Relaxed point defects in Zr7Co4As8 (F-43m)

Each is one defect in a periodic cell, named by the atoms that it adds and removes. Nearby atoms may have rearranged, and its site needn't be the most stable one. Unless it was free, the lattice is the bulk crystal's, which may come from another functional.

One interstitial He atom (As32Co16HeZr28), relaxed in r2SCAN with the lattice free:
77
Lattice="0.0002 0.0002 -11.377 11.377 0.0002 -0.0002 -0.0002 -11.377 0.0002" pbc="T T T"
Zr 2.864 -8.513 -11.27
Zr 8.548 -2.828 -11.269
Co 7.162 -9.901 -9.937
Co 9.937 -7.126 -9.937
Co 1.476 -4.215 -9.937
Co 4.251 -1.439 -9.937
As 5.705 -11.359 -8.57
Zr 2.862 -11.235 -8.55
Zr 0.142 -8.515 -8.55
As 2.862 -8.515 -8.551
As 8.55 -8.515 -8.55
As 0.018 -5.672 -8.57
As 2.862 -2.827 -8.55
As 0.017 -11.36 -8.516
Zr 5.581 -8.514 -8.55
Zr 2.863 -5.796 -8.55
As 5.706 -5.67 -8.53
Zr 8.55 -5.546 -8.55
Zr 5.831 -2.827 -8.55
As 8.55 -2.827 -8.55
Zr 11.269 -2.828 -8.548
Zr 8.548 -0.107 -8.548
Co 9.937 -9.901 -7.162
Co 7.164 -7.126 -7.164
Co 4.251 -4.213 -7.164
Co 1.476 -1.44 -7.162
Zr 2.863 -8.514 -5.832
Zr 8.55 -2.827 -5.831
Zr 0.018 -11.359 -5.707
As 2.843 -11.359 -5.707
As 8.57 -11.359 -5.705
As 0.018 -8.534 -5.707
As 5.706 -8.494 -5.706
As 2.882 -5.671 -5.706
Zr 5.706 -5.67 -5.706
As 8.53 -5.67 -5.706
As 0.018 -2.807 -5.705
As 5.706 -2.846 -5.706
Zr 8.55 -8.514 -5.581
Zr 2.863 -2.827 -5.581
Co 1.476 -9.901 -4.252
Co 4.25 -7.127 -4.25
Co 7.164 -4.213 -4.251
Co 9.937 -1.439 -4.251
As 0.019 -11.358 -2.899
Zr 8.55 -11.235 -2.862
As 2.863 -8.514 -2.863
Zr 5.832 -8.514 -2.863
As 8.551 -8.515 -2.862
Zr 11.27 -8.513 -2.864
Zr 8.55 -5.796 -2.863
As 5.706 -5.671 -2.882
Zr 2.863 -5.545 -2.863
Zr 0.142 -2.827 -2.862
As 2.862 -2.826 -2.862
Zr 5.581 -2.827 -2.863
As 8.55 -2.827 -2.862
Zr 2.864 -0.106 -2.864
As 5.707 -11.359 -2.843
As 0.018 -5.67 -2.843
Co 4.252 -9.901 -1.476
Co 1.476 -7.125 -1.476
Co 9.937 -4.215 -1.476
Co 7.162 -1.44 -1.476
Zr 8.55 -8.515 -0.142
Zr 2.862 -2.827 -0.142
As 2.899 -11.358 -0.019
Zr 5.707 -11.359 -0.018
As 8.516 -11.36 -0.017
He 0.029 -11.347 -0.029
As 0.019 -8.478 -0.019
As 5.707 -8.534 -0.018
Zr 0.018 -5.67 -0.018
As 2.843 -5.67 -0.018
As 8.57 -5.672 -0.018
As 0.017 -2.861 -0.017
As 5.705 -2.807 -0.018
